Relaxed structures from a DFT study of atomic B adsorbed on Si-terminated tetragonal MoSi2(112)

They can include metastable forms and reference structures, such as a clean host or a free molecule. Learned potentials proposed many of the starting structures, and made any amorphous part.

A slab (BMo24Si60), relaxed in rev-vdW-DF2 with the first 48 atoms held:
85
Lattice="12.8556 0 0 -3.222 9.6417 0 0 0 22.5" pbc="T T F"
Si 3.178 3.18 6
Si 9.606 3.18 6
Si -0.039 6.394 6
Si 6.389 6.394 6
Si 3.172 9.608 6
Si 9.6 9.608 6
Si 5.609 2.397 6.673
Si 12.036 2.397 6.673
Si 2.392 5.611 6.673
Si 8.82 5.611 6.673
Si -0.825 8.825 6.673
Si 5.603 8.825 6.673
Mo 1.581 1.583 7.321
Mo 8.009 1.583 7.321
Mo 4.793 4.797 7.321
Mo 11.22 4.797 7.321
Mo 1.576 8.011 7.321
Mo 8.004 8.011 7.321
Si 3.982 0.769 7.968
Si 10.41 0.769 7.968
Si 0.765 3.983 7.968
Si 7.193 3.983 7.968
Si 3.977 7.197 7.968
Si 10.404 7.197 7.968
Si 3.196 3.199 8.641
Si 9.624 3.199 8.641
Si -0.02 6.413 8.641
Si 6.407 6.413 8.641
Si 3.191 9.627 8.641
Si 9.619 9.627 8.641
Mo 5.597 2.385 9.289
Mo 12.024 2.385 9.289
Mo 2.38 5.599 9.289
Mo 8.808 5.599 9.289
Mo -0.836 8.813 9.289
Mo 5.591 8.813 9.289
Si 1.57 1.571 9.937
Si 7.997 1.571 9.937
Si 4.781 4.785 9.937
Si 11.209 4.785 9.937
Si 1.564 7.999 9.937
Si 7.992 7.999 9.937
Si 4 0.787 10.609
Si 10.428 0.787 10.609
Si 0.784 4.001 10.609
Si 7.212 4.001 10.609
Si 3.995 7.215 10.609
Si 10.423 7.215 10.609
Mo 3.194 3.179 11.267
Mo 9.625 3.196 11.261
Mo -0.022 6.402 11.316
Mo 6.394 6.414 11.289
Mo 3.184 9.613 11.266
Mo 9.6 9.622 11.261
Si -0.865 8.85 11.846
Si 5.61 2.388 11.858
Si 12.046 2.391 11.871
Si 2.37 5.61 11.878
Si 8.808 5.601 11.858
Si 5.607 8.836 11.857
Si -1.594 4.77 12.519
Si 1.654 8.002 12.615
Si 1.594 1.543 12.74
Si 8.02 1.588 12.723
Si 4.797 4.768 12.723
Si 7.988 8.03 12.714
Mo 10.399 7.218 13.123
Mo 4.038 0.78 13.175
Mo 10.457 0.844 13.192
Mo 0.848 3.982 13.163
Mo 7.238 4.007 13.171
Mo 4.018 7.238 13.186
Si 3.219 3.102 13.869
Si 9.665 3.314 13.904
Si 6.361 6.42 13.872
Si 9.669 9.512 13.883
Si 3.201 9.61 13.855
Si -0.39 8.412 14.206
Si 2.674 5.453 14.338
Si 5.63 8.959 14.349
Si -0.476 2.189 14.355
Si 5.76 2.369 14.351
Si 8.7 5.767 14.375
Si -0.322 5.995 14.352
B 10.666 5.231 14.517

A slab (BMo24Si60), relaxed in rev-vdW-DF2 with the first 48 atoms held:
85
Lattice="12.8556 0 0 -3.222 9.6417 0 0 0 22.5" pbc="T T F"
Si 3.178 3.18 6
Si 9.606 3.18 6
Si -0.039 6.394 6
Si 6.389 6.394 6
Si 3.172 9.608 6
Si 9.6 9.608 6
Si 5.609 2.397 6.673
Si 12.036 2.397 6.673
Si 2.392 5.611 6.673
Si 8.82 5.611 6.673
Si -0.825 8.825 6.673
Si 5.603 8.825 6.673
Mo 1.581 1.583 7.321
Mo 8.009 1.583 7.321
Mo 4.793 4.797 7.321
Mo 11.22 4.797 7.321
Mo 1.576 8.011 7.321
Mo 8.004 8.011 7.321
Si 3.982 0.769 7.968
Si 10.41 0.769 7.968
Si 0.765 3.983 7.968
Si 7.193 3.983 7.968
Si 3.977 7.197 7.968
Si 10.404 7.197 7.968
Si 3.196 3.199 8.641
Si 9.624 3.199 8.641
Si -0.02 6.413 8.641
Si 6.407 6.413 8.641
Si 3.191 9.627 8.641
Si 9.619 9.627 8.641
Mo 5.597 2.385 9.289
Mo 12.024 2.385 9.289
Mo 2.38 5.599 9.289
Mo 8.808 5.599 9.289
Mo -0.836 8.813 9.289
Mo 5.591 8.813 9.289
Si 1.57 1.571 9.937
Si 7.997 1.571 9.937
Si 4.781 4.785 9.937
Si 11.209 4.785 9.937
Si 1.564 7.999 9.937
Si 7.992 7.999 9.937
Si 4 0.787 10.609
Si 10.428 0.787 10.609
Si 0.784 4.001 10.609
Si 7.212 4.001 10.609
Si 3.995 7.215 10.609
Si 10.423 7.215 10.609
Mo -0.04 6.409 11.244
Mo 3.191 3.208 11.306
Mo 9.618 3.189 11.266
Mo 6.395 6.39 11.272
Mo 3.187 9.607 11.275
Mo 9.614 9.618 11.267
Si 2.295 5.747 11.756
Si 5.604 2.385 11.873
Si 12.04 2.399 11.864
Si 8.827 5.612 11.858
Si -0.808 8.812 11.858
Si 5.604 8.818 11.868
Si 4.964 4.772 12.643
Si 1.555 1.554 12.684
Si 8.027 1.569 12.704
Si 11.219 4.774 12.706
Si 8.01 8.001 12.73
Si 1.558 7.995 12.752
Mo 4.042 0.791 13.184
Mo 10.454 0.803 13.176
Mo 0.825 4.018 13.174
Mo 7.263 4.015 13.181
Mo -2.395 7.233 13.174
Mo 3.993 7.188 13.176
B 3.101 4.871 13.381
Si -0.078 6.371 13.847
Si 12.814 0 13.872
Si 9.638 3.181 13.876
Si 6.444 6.405 13.89
Si 3.219 9.571 13.863
Si 3.066 2.974 14.03
Si 5.879 2.282 14.372
Si -0.801 2.526 14.363
Si 8.937 5.623 14.362
Si 5.713 8.794 14.36
Si -0.899 9.005 14.359
Si 2.15 6.278 14.806

A slab (BMo24Si60), relaxed in rev-vdW-DF2 with the first 48 atoms held:
85
Lattice="12.8556 0 0 -3.222 9.6417 0 0 0 22.5" pbc="T T F"
Si 3.178 3.18 6
Si 9.606 3.18 6
Si -0.039 6.394 6
Si 6.389 6.394 6
Si 3.172 9.608 6
Si 9.6 9.608 6
Si 5.609 2.397 6.673
Si 12.036 2.397 6.673
Si 2.392 5.611 6.673
Si 8.82 5.611 6.673
Si -0.825 8.825 6.673
Si 5.603 8.825 6.673
Mo 1.581 1.583 7.321
Mo 8.009 1.583 7.321
Mo 4.793 4.797 7.321
Mo 11.22 4.797 7.321
Mo 1.576 8.011 7.321
Mo 8.004 8.011 7.321
Si 3.982 0.769 7.968
Si 10.41 0.769 7.968
Si 0.765 3.983 7.968
Si 7.193 3.983 7.968
Si 3.977 7.197 7.968
Si 10.404 7.197 7.968
Si 3.196 3.199 8.641
Si 9.624 3.199 8.641
Si -0.02 6.413 8.641
Si 6.407 6.413 8.641
Si 3.191 9.627 8.641
Si 9.619 9.627 8.641
Mo 5.597 2.385 9.289
Mo 12.024 2.385 9.289
Mo 2.38 5.599 9.289
Mo 8.808 5.599 9.289
Mo -0.836 8.813 9.289
Mo 5.591 8.813 9.289
Si 1.57 1.571 9.937
Si 7.997 1.571 9.937
Si 4.781 4.785 9.937
Si 11.209 4.785 9.937
Si 1.564 7.999 9.937
Si 7.992 7.999 9.937
Si 4 0.787 10.609
Si 10.428 0.787 10.609
Si 0.784 4.001 10.609
Si 7.212 4.001 10.609
Si 3.995 7.215 10.609
Si 10.423 7.215 10.609
Mo 3.185 3.189 11.261
Mo 9.616 3.208 11.282
Mo -0.013 6.397 11.259
Mo 6.41 6.409 11.256
Mo 3.177 9.62 11.255
Mo 9.612 9.61 11.318
Si 5.614 2.405 11.848
Si -0.805 8.823 11.847
Si 12.028 2.4 11.863
Si 2.4 5.631 11.852
Si 8.827 5.598 11.861
Si 5.573 8.829 11.941
Si 7.983 8.012 12.556
Si 1.619 1.579 12.695
Si 4.78 4.756 12.704
Si 11.232 4.787 12.737
Si 1.587 8.002 12.731
Si 8.023 1.54 12.755
Mo -2.387 7.225 13.132
Mo 4.031 0.813 13.164
Mo 10.462 0.832 13.164
Mo 0.806 4.012 13.18
Mo 7.218 4.048 13.171
Mo 3.988 7.203 13.17
Si 6.33 6.352 13.843
Si 3.227 3.135 13.86
Si 9.628 3.146 13.873
Si 0.011 6.366 13.858
Si 3.251 9.53 13.893
Si 9.635 9.49 13.983
Si -0.589 2.278 14.321
Si 5.882 2.261 14.316
Si 2.619 5.49 14.332
Si -0.6 8.754 14.316
Si 9.01 5.492 14.371
B 8.77 7.532 14.632
Si 7.091 8.568 14.883
